Relaxed surfaces of Ag2NbSbO6 (R3)

Miller indices refer to the conventional cell with roughly a = 5.3 Å, c = 16.6 Å. A slab's termination, or an adsorbate's site, needn't be the most stable one. Unless it was free, the lattice is the bulk crystal's, which may come from another functional.

A (0001) slab (6 Ag, 3 Nb, 18 O and 3 Sb atoms), relaxed in r2SCAN with the first 12 atoms held:
30
Lattice="5.3824 0 0 -2.6912 4.6613 0 0 0 30.1968" pbc="T T F"
Ag 0 0 11.901
Ag 0 3.108 12.843
O 1.594 0.229 14.051
O 4.387 1.266 14.051
O 2.093 3.166 14.051
Nb 2.691 1.554 14.961
Sb 0 0 15.288
O 3.708 0.31 16.269
O 1.105 1.295 16.269
O 3.26 3.056 16.269
Ag 0 3.108 17.354
Ag 2.691 1.554 18.296
Ag 0 0 7.838
O 2.136 0.035 8.531
O 4.285 1.832 8.531
O 1.653 2.795 8.531
Nb 0 3.108 9.543
Sb 2.691 1.554 9.722
O 1.027 1.831 10.753
O -1.619 2.856 10.753
O 0.592 4.635 10.753
O -0.594 1.591 19.464
O 1.61 3.352 19.464
O -1.016 4.38 19.464
Nb 0 0 20.489
Sb 0 3.108 20.649
O 0.55 1.532 21.691
O -1.64 3.42 21.691
O 1.09 4.371 21.691
Ag 2.691 1.554 22.409

A (10-17) slab (10 Ag, 5 Nb, 30 O and 5 Sb atoms), relaxed in r2SCAN with the first 20 atoms held:
50
Lattice="5.3824 0 0 -2.6912 12.1668 0 0 0 25.5971" pbc="T T F"
O 3.26 4.549 10.779
Sb 2.691 2.675 10.936
O 1.696 0.989 11.475
O 1.105 6.123 11.568
Ag 0 10.968 11.73
O 4.285 1.916 11.94
Ag 2.691 9.157 11.875
O 3.708 7.005 12.01
Nb 2.691 5.306 12.622
O 2.093 3.457 12.713
O 0.569 8.716 12.868
Sb 0 6.842 13.026
O -0.996 5.155 13.564
O -1.586 10.29 13.657
Ag 0 2.968 13.819
Ag 2.691 1.157 13.964
O 1.594 6.082 14.029
O 1.017 11.172 14.099
Nb 0 9.473 14.711
O -0.599 7.624 14.802
O -1.54 9.68 7.592
O 1.019 10.561 7.89
Ag 2.747 0.432 8.097
O 0.566 0.224 8.7
O -0.335 7.169 8.676
Nb -0.092 8.968 8.705
Sb 2.671 10.515 8.92
O 3.782 1.942 9.473
O 1.75 8.829 9.519
Ag 0.174 5.072 9.631
Ag 2.85 6.745 9.621
O 1.003 2.877 9.942
O -1.113 9.782 10.093
Nb -0.004 1.148 10.456
O 2.079 11.446 10.648
O 0.614 0.727 15.016
Sb 2.693 11.013 15.142
O 3.83 2.364 15.609
O 1.704 9.306 15.656
O 1.007 3.31 16.041
Ag -0.139 5.365 15.985
Ag 2.53 7.047 15.972
O -1.091 10.263 16.136
Nb -0.001 1.604 16.807
O 2.107 11.914 16.928
Sb 2.739 3.226 16.963
O 3.139 5.063 17.056
Ag -0.101 11.824 17.398
O 1.677 1.711 17.807
O 4.258 2.501 18.056
